Relaxed structures from a DFT study of an N dangling bond (backed by three Al) near the interface of Al2O3 on Al0.25Ga0.75N(0001)

They can include metastable forms and reference structures, such as a clean host or a free molecule. Learned potentials proposed many of the starting structures, and made any amorphous part.

A periodic cell (Al142Ga112H7N150O158, net moment 1 μB), relaxed in HSE06:
569
Lattice="11.037 11.47 0 -11.92 11.47 0 -0.3357 -0.4538 23.5157" pbc="T T T"
N -8.438 12.357 0.014
N 3.046 12.357 0.019
N 5.131 14.65 0.048
N -6.348 14.656 0.042
N 2.525 4 0.121
N -0.533 4.795 0.119
N -3.639 5.494 0.074
N 0.799 10.092 0.068
N 2.085 15.47 0.122
N -0.972 16.267 0.119
N -4.082 16.965 0.073
N 0.357 21.562 0.067
N 0.351 1.683 0.205
N 4.705 6.294 0.209
N -4.561 8.589 0.193
N 6.916 8.594 0.19
N -0.087 13.154 0.207
N -3.198 13.871 0.156
N 8.278 13.868 0.158
N 4.265 17.76 0.21
N 1.73 7.083 0.286
N -1.443 7.846 0.331
N -7.538 9.327 0.255
N 3.943 9.331 0.256
N -2.364 10.923 0.333
N 9.11 10.923 0.33
N 6.09 11.634 0.324
N 1.288 18.552 0.285
N -1.884 19.315 0.329
N -5.395 11.636 0.521
Al -6.767 12.945 0.72
Al 4.728 12.929 0.73
Ga -9.745 13.651 0.725
Ga 1.739 13.65 0.727
Ga -4.576 15.189 0.688
Ga 6.902 15.188 0.691
Ga -1.008 3.007 0.755
Ga 1.217 5.256 0.807
Ga -1.912 6.001 0.811
Ga -4.944 6.759 0.784
Ga -8.916 10.625 0.761
Ga 2.563 10.625 0.762
Ga -0.522 11.34 0.811
Ga -1.444 14.48 0.754
Ga -7.606 15.939 0.768
Ga 3.874 15.934 0.77
Ga 0.777 16.725 0.808
Ga -2.354 17.471 0.81
Ga -5.386 18.235 0.782
Al 3.038 19.042 0.85
Ga -0.968 22.81 0.81
Al 3.482 7.576 0.851
Ga 0.35 8.354 0.855
Ga -2.817 9.095 0.903
Ga 8.662 9.094 0.9
Al -5.824 9.809 0.872
Al 5.66 9.836 0.864
Al -3.615 12.197 0.895
Al 7.837 12.189 0.885
Ga -0.091 19.824 0.855
N -0.969 2.971 2.709
N 4.309 4.492 2.728
N -4.962 6.796 2.74
N 6.516 6.8 2.738
N 3.392 7.562 2.738
N -8.934 10.668 2.723
N 2.546 10.669 2.724
N -6.759 12.869 2.678
N 4.723 12.864 2.676
N -9.774 13.64 2.701
N 1.707 13.64 2.703
N -1.409 14.442 2.709
N -4.528 15.197 2.69
N 6.95 15.195 2.692
N 3.868 15.961 2.731
N 2.95 19.029 2.738
N 1.234 5.303 2.76
N -1.873 6.014 2.767
N 0.387 8.308 2.797
N -2.759 9.09 2.82
N 8.718 9.091 2.818
N -5.828 9.879 2.762
N 5.654 9.891 2.751
N -0.533 11.371 2.755
N 10.942 11.371 2.753
N -3.672 12.156 2.776
N 7.794 12.153 2.763
N 0.792 16.773 2.761
N -2.314 17.484 2.766
N -0.055 19.778 2.797
Ga 2.543 3.976 3.345
Ga 3.862 9.367 3.349
Al -5.421 11.652 3.327
Al 6.055 11.653 3.339
Al -8.487 12.4 3.338
Al 2.996 12.402 3.338
Ga -6.286 14.668 3.321
Ga 5.191 14.664 3.321
Ga 2.102 15.446 3.347
Ga 0.358 1.698 3.355
Ga -0.535 4.747 3.382
Ga -3.652 5.501 3.359
Ga 4.746 6.285 3.353
Al 1.676 7.045 3.376
Ga -1.415 7.805 3.384
Ga -4.528 8.573 3.412
Ga 6.947 8.579 3.406
Ga -7.622 9.364 3.353
Ga 0.806 10.116 3.4
Ga -2.314 10.886 3.4
Ga 9.157 10.89 3.394
Ga -0.081 13.169 3.356
Ga 8.287 13.946 3.355
Ga -3.188 13.952 3.359
Ga -0.975 16.219 3.382
Ga -4.094 16.974 3.358
Ga 4.305 17.753 3.354
Al 1.234 18.514 3.377
Ga -1.858 19.277 3.383
Ga 0.361 21.586 3.399
N -5.402 11.648 5.235
N 6.076 11.649 5.241
N 0.309 1.722 5.314
N -2.699 2.476 5.315
N 2.541 3.976 5.298
N -0.554 4.706 5.342
N -3.671 5.543 5.314
N -6.688 6.314 5.312
N 4.791 6.314 5.311
N 1.662 7.035 5.276
N -1.446 7.837 5.336
N -7.644 9.386 5.303
N 3.836 9.387 5.301
N -10.657 10.127 5.345
N 0.822 10.127 5.346
N 9.169 10.839 5.347
N -8.52 12.367 5.256
N 2.96 12.367 5.256
N -0.132 13.192 5.314
N -3.14 13.948 5.318
N -6.279 14.684 5.28
N 5.2 14.684 5.281
N 2.099 15.446 5.3
N -0.996 16.177 5.342
N -4.112 17.014 5.312
N 1.22 18.505 5.276
N -1.888 19.308 5.335
N -4.492 8.56 5.361
N 6.985 8.562 5.357
N -2.307 10.838 5.351
Ga 2.093 2.192 5.945
Al -0.978 2.958 5.946
Ga -4.067 3.733 5.917
Ga 4.316 4.506 5.89
Ga 1.22 5.253 5.95
Ga -1.877 6.025 5.922
Al -4.951 6.804 5.911
Al 6.527 6.806 5.909
Ga -8.053 7.581 5.917
Ga 3.426 7.582 5.915
Ga 0.345 8.327 5.937
Al -2.746 9.084 5.934
Al 8.732 9.085 5.931
Ga -5.849 9.87 5.911
Ga 5.629 9.869 5.913
Al -8.932 10.632 5.925
Al 2.548 10.632 5.925
Ga -3.638 12.15 5.922
Ga 7.841 12.15 5.924
Ga -6.746 12.898 5.897
Ga 4.731 12.899 5.9
Ga 1.652 13.662 5.945
Al -1.418 14.428 5.948
Ga -4.509 15.204 5.918
Ga 3.875 15.976 5.891
Ga -2.319 17.496 5.921
Ga -0.097 19.797 5.936
Ga -0.093 -0.081 5.962
Ga -0.532 11.389 5.964
Ga 0.778 16.723 5.95
N 4.269 4.496 7.832
N -4.946 6.807 7.799
N 6.532 6.808 7.798
N -2.726 9.099 7.829
N 8.752 9.1 7.827
N -8.913 10.608 7.826
N 2.566 10.608 7.826
N -6.761 12.916 7.85
N 3.827 15.966 7.832
N -0.058 -0.05 7.92
N 2.057 2.229 7.923
N -0.98 2.906 7.858
N -4.042 3.701 7.87
N 1.25 5.227 7.926
N -1.861 6.012 7.864
N -8.047 7.623 7.87
N 3.432 7.623 7.869
N 0.348 8.316 7.886
N -5.894 9.878 7.86
N 5.585 9.877 7.861
N -0.499 11.42 7.922
N -3.637 12.176 7.883
N 7.842 12.176 7.884
N 4.717 12.916 7.852
N 1.616 13.698 7.924
N -1.421 14.376 7.859
N -4.484 15.171 7.87
N 0.809 16.697 7.927
N -2.303 17.482 7.863
N -0.094 19.786 7.886
Ga -6.721 6.299 8.414
Ga 4.758 6.299 8.413
Ga -4.518 8.619 8.437
Ga 6.96 8.619 8.437
Ga -6.294 14.706 8.437
Ga 5.185 14.706 8.438
Al 0.33 1.69 8.542
Al -2.73 2.45 8.458
Al 2.572 3.971 8.478
Ga -0.572 4.719 8.504
Ga -3.638 5.523 8.467
Ga 1.679 7.054 8.506
Ga -1.421 7.793 8.505
Al -7.622 9.379 8.467
Al 3.856 9.379 8.467
Ga -10.67 10.095 8.535
Ga 0.809 10.095 8.536
Ga -2.285 10.887 8.499
Ga 9.194 10.887 8.499
Ga -5.42 11.663 8.499
Ga 6.059 11.663 8.5
Ga -8.525 12.393 8.508
Ga 2.954 12.392 8.509
Al -0.112 13.16 8.543
Al -3.172 13.92 8.458
Al 2.13 15.441 8.479
Ga -1.013 16.189 8.504
Ga -4.08 16.994 8.467
Ga 1.237 18.524 8.507
Ga -1.863 19.264 8.504
N -2.701 2.472 10.342
N -6.709 6.279 10.335
N 4.77 6.279 10.334
N -3.143 13.942 10.341
N 2.653 3.981 10.39
N -3.667 5.538 10.416
N -4.54 8.7 10.372
N 6.939 8.7 10.372
N -7.624 9.415 10.364
N 3.855 9.415 10.365
N -2.263 10.885 10.447
N 9.216 10.884 10.446
N -6.316 14.741 10.374
N 5.162 14.741 10.375
N 2.211 15.451 10.39
N -4.109 17.008 10.416
N 0.304 1.683 10.494
N -0.602 4.7 10.475
N 1.695 7.029 10.48
N -1.416 7.76 10.452
N -10.627 10.044 10.501
N 0.851 10.044 10.502
N -5.458 11.677 10.462
N 6.02 11.677 10.463
N -8.552 12.363 10.479
N 2.927 12.363 10.479
N -0.137 13.153 10.495
N -1.044 16.17 10.475
N 1.253 18.499 10.481
N -1.857 19.231 10.451
Ga -4.074 3.717 10.916
Ga 1.235 5.201 10.89
Ga -4.515 15.187 10.915
Ga 0.793 16.671 10.89
Al -1.021 2.934 11.041
Al 4.384 4.562 10.985
Ga -4.974 6.868 10.958
Ga 6.505 6.868 10.958
Ga -7.982 7.599 10.97
Ga 3.497 7.598 10.969
Ga -2.73 9.108 10.999
Ga 8.748 9.108 10.999
Al -5.884 9.909 10.986
Al 5.594 9.909 10.986
Ga -6.796 12.985 11.025
Ga 4.683 12.984 11.026
Al -1.462 14.404 11.041
Al 3.942 16.032 10.986
Ga 2.085 2.231 11.065
Ga 0.341 8.256 11.144
Al -8.924 10.602 11.109
Al 2.554 10.602 11.109
Ga -3.637 12.16 11.054
Ga 7.841 12.16 11.054
Ga 1.644 13.701 11.065
Ga -0.101 19.726 11.144
Ga -1.94 6.011 11.17
Ga -11.978 11.287 11.182
Ga -0.499 11.287 11.182
Ga -2.381 17.482 11.17
H -3.6 12.189 12.594
H 7.88 12.189 12.594
O 1.156 4.99 12.72
O -4.872 7.351 12.722
O 6.607 7.351 12.722
O -6.145 9.909 12.727
O 5.334 9.908 12.726
O -4.584 14.837 12.748
O 6.895 14.836 12.748
O 0.714 16.46 12.72
O -7.595 7.481 12.771
O 3.883 7.481 12.771
O -2.402 8.959 12.821
O -7.18 13.492 12.845
O 4.298 13.491 12.845
O -7.182 16.231 12.751
O 4.296 16.231 12.752
O -2.844 20.429 12.821
O -1.073 2.978 12.867
O -8.885 10.787 12.906
O 2.593 10.787 12.906
O -1.514 14.448 12.867
O 1.879 2.429 12.989
O -2.472 6.113 13.006
O 0.24 7.874 13.047
O -0.237 10.727 12.989
O 1.438 13.899 12.989
O -2.913 17.583 13.005
O -0.202 19.344 13.047
O -0.679 22.198 12.989
Al -3.314 7.648 13.556
Al -6.227 14.852 13.626
Al 5.251 14.852 13.627
Al -3.755 19.118 13.556
Al -2.721 2.849 13.748
Al 0.513 3.561 13.666
Al -6.15 8.295 13.692
Al 5.329 8.294 13.692
Al -3.163 14.319 13.748
Al 0.071 15.032 13.666
Al 3.998 6.041 13.796
Al 0.838 6.371 13.785
Al -7.312 10.735 13.834
Al 4.167 10.735 13.833
Al 3.557 17.512 13.795
Al 0.397 17.841 13.785
Al -0.897 9.194 13.944
Al -1.338 20.664 13.944
Al -8.592 13.629 13.983
Al 2.886 13.629 13.983
Al -10.336 11.152 14.189
Al 1.143 11.151 14.189
O -0.364 5.356 14.597
O 2.414 6.169 14.646
O -3.223 12.749 14.622
O 8.256 12.749 14.621
O -0.805 16.826 14.597
O 1.973 17.639 14.647
Al -2.145 5.706 14.794
O -4.505 8.562 14.752
O 6.974 8.562 14.752
O -6.369 11.87 14.815
O 5.11 11.869 14.815
O -7.764 14.994 14.846
O 3.715 14.993 14.847
Al -2.585 17.176 14.794
O -6.367 6.781 14.911
O 5.111 6.78 14.911
O -7.227 9.307 14.867
O 4.251 9.306 14.865
O -2.451 3.955 15.049
O -1.881 7.601 14.988
O -8.812 12.152 14.99
O 2.667 12.153 14.991
O -2.893 15.426 15.049
O -2.323 19.071 14.988
O 0.447 0.798 15.067
O 0.75 9.646 15.124
O -1.994 10.195 15.114
O 9.485 10.195 15.113
O 0.006 12.267 15.067
O -5.221 14.38 15.082
O 6.258 14.379 15.082
O 0.309 21.117 15.123
Al -1.746 11.917 15.259
Al 9.732 11.917 15.259
O 0.843 3.351 15.399
Al -4.868 12.553 15.434
Al 6.611 12.553 15.433
O 0.402 14.821 15.399
O -3.953 5.851 15.533
O -4.394 17.321 15.533
Al -3.462 9.541 15.837
Al 8.017 9.54 15.836
Al -4.962 7.24 16.005
Al 6.516 7.24 16.005
Al -3.973 4.138 16.181
Al -4.414 15.608 16.182
Al -0.117 4.741 16.328
Al -0.558 16.211 16.328
Al 2.361 6.346 16.418
O -4.199 11.008 16.404
O 7.28 11.008 16.404
Al -7.398 12.22 16.354
Al 4.08 12.221 16.353
Al 1.92 17.816 16.418
Al 0.553 1.931 16.557
Al -7.445 9.028 16.556
Al 4.033 9.027 16.554
Al 0.112 13.4 16.558
Al -7.563 15.325 16.589
Al 3.915 15.325 16.589
O -8.961 8.098 16.727
O 2.518 8.098 16.728
O -1.164 1.287 16.779
O -1.729 5.69 16.819
Al 0.99 9.105 16.773
O -1.605 12.757 16.779
O -2.169 17.16 16.818
Al 0.55 20.575 16.772
O 0.746 6.14 16.866
Al -1.832 7.47 16.909
O 0.305 17.609 16.867
Al -2.273 18.94 16.909
O -3.488 8.173 16.977
O -5.761 12.801 17.033
O 5.718 12.8 17.033
O -3.93 19.643 16.978
O -8.098 13.73 17.135
O 3.381 13.73 17.137
O -6.165 7.944 17.221
O 5.313 7.946 17.221
O -5.986 15.883 17.232
O 5.492 15.882 17.232
O 3.272 5.11 17.287
O -0.672 8.775 17.303
O -7.523 10.658 17.299
O 3.955 10.658 17.297
O 2.831 16.58 17.288
O -1.112 20.244 17.301
O -0.204 3.413 17.554
O -0.643 14.882 17.554
O -2.985 3.703 17.667
O -3.425 15.173 17.666
Al -4.751 11.751 17.928
Al 6.728 11.75 17.927
Al -1.865 2.385 17.952
O -10.409 12.799 18
O 1.07 12.797 18.001
Al -2.306 13.854 17.953
O -9.915 9.803 18.361
O 1.563 9.802 18.362
Al -2.399 5.244 18.559
O -3.428 12.571 18.646
O 8.049 12.572 18.646
Al -2.839 16.713 18.559
Al -8.661 13.705 18.81
Al 2.821 13.703 18.813
O -1.755 7.112 18.862
Al -6.413 7.585 18.944
Al 5.063 7.586 18.944
O -2.195 18.582 18.861
Al -1.202 9.21 18.977
Al -1.64 20.682 18.974
O -5.578 10.708 19.089
O 5.902 10.704 19.087
Al -10.4 11.384 19.1
Al 1.078 11.384 19.101
Al -6.034 16.018 19.052
Al 5.445 16.016 19.052
O 2.101 3.593 19.217
Al 2.924 5.22 19.244
O -2.799 10.017 19.227
O 8.683 10.016 19.222
Al -7.398 10.569 19.217
Al 4.082 10.569 19.213
O -0.636 10.924 19.184
O 1.663 15.062 19.218
Al 2.484 16.691 19.245
O -1.077 22.396 19.181
Al 0.273 3.365 19.338
O 4.645 5.923 19.3
O -7.741 8.729 19.261
O 3.737 8.732 19.263
Al -0.166 14.835 19.338
O 4.206 17.391 19.302
O 1.68 6.563 19.359
O 1.24 18.033 19.359
O -0.926 2.064 19.482
O -0.839 4.842 19.501
Al 1.939 8.367 19.528
O -8.527 11.997 19.47
O 2.954 11.994 19.471
O -1.366 13.533 19.482
O -7.144 14.671 19.53
O 4.342 14.665 19.533
O -1.278 16.313 19.499
Al 1.499 19.836 19.528
O -3.954 5.117 19.577
Al -2.077 11.862 19.569
Al 9.402 11.863 19.567
O -4.394 16.587 19.576
Al -0.189 6.574 19.696
Al -4.377 9.611 19.741
Al 7.106 9.604 19.73
Al -0.629 18.044 19.694
O -4.995 8.021 19.815
O 6.485 8.016 19.813
O 0.112 8.428 19.958
O -0.328 19.898 19.956
O -10.342 11.122 21.018
O 1.138 11.122 21.02
O 0.539 3.529 21.221
O 3.038 5.04 21.176
O -7.512 10.526 21.185
O 3.977 10.529 21.192
O -5.207 13.504 21.216
O 6.265 13.474 21.229
O 0.1 14.999 21.221
O 2.599 16.508 21.176
O -9.437 8.584 21.348
O 2.041 8.587 21.347
O -2.638 11.998 21.294
O 8.84 11.997 21.293
O -8.521 13.672 21.43
O 2.958 13.671 21.43
Al -6.705 14.332 21.415
Al 4.776 14.326 21.42
O 5.343 16.149 21.428
O -6.138 16.157 21.424
O -2.553 3.765 21.481
Al -3.897 5.043 21.517
O -0.675 6.287 21.46
O -4.249 9.67 21.509
O 7.229 9.673 21.5
Al -8.742 11.843 21.544
Al 2.736 11.843 21.549
O -2.989 15.239 21.482
Al -4.339 16.511 21.514
O -1.114 17.757 21.459
O -3.472 6.84 21.611
O -6.665 7.556 21.605
O 4.813 7.559 21.603
O -1.463 9.197 21.631
Al 0.467 9.518 21.631
O -3.912 18.31 21.61
O -1.903 20.665 21.629
Al 0.028 20.987 21.63
Al -0.895 4.465 21.715
Al -1.334 15.936 21.715
Al 2.233 3.555 21.75
Al -4.864 7.992 21.761
Al 6.615 7.99 21.759
Al -3.597 13.51 21.775
Al 7.881 13.508 21.778
Al 1.793 15.025 21.752
Al 4.458 5.815 21.856
Al -7.815 8.924 21.903
Al 3.662 8.922 21.905
Al 4.019 17.281 21.857
Al -1.861 7.46 22.019
Al -2.743 10.396 22.029
Al 8.74 10.393 22.026
Al -2.301 18.928 22.018
H 0.008 1.208 22.702
H -0.43 12.678 22.703
H 1.364 6.653 22.783
H 5.782 11.16 22.815
H 0.922 18.122 22.782
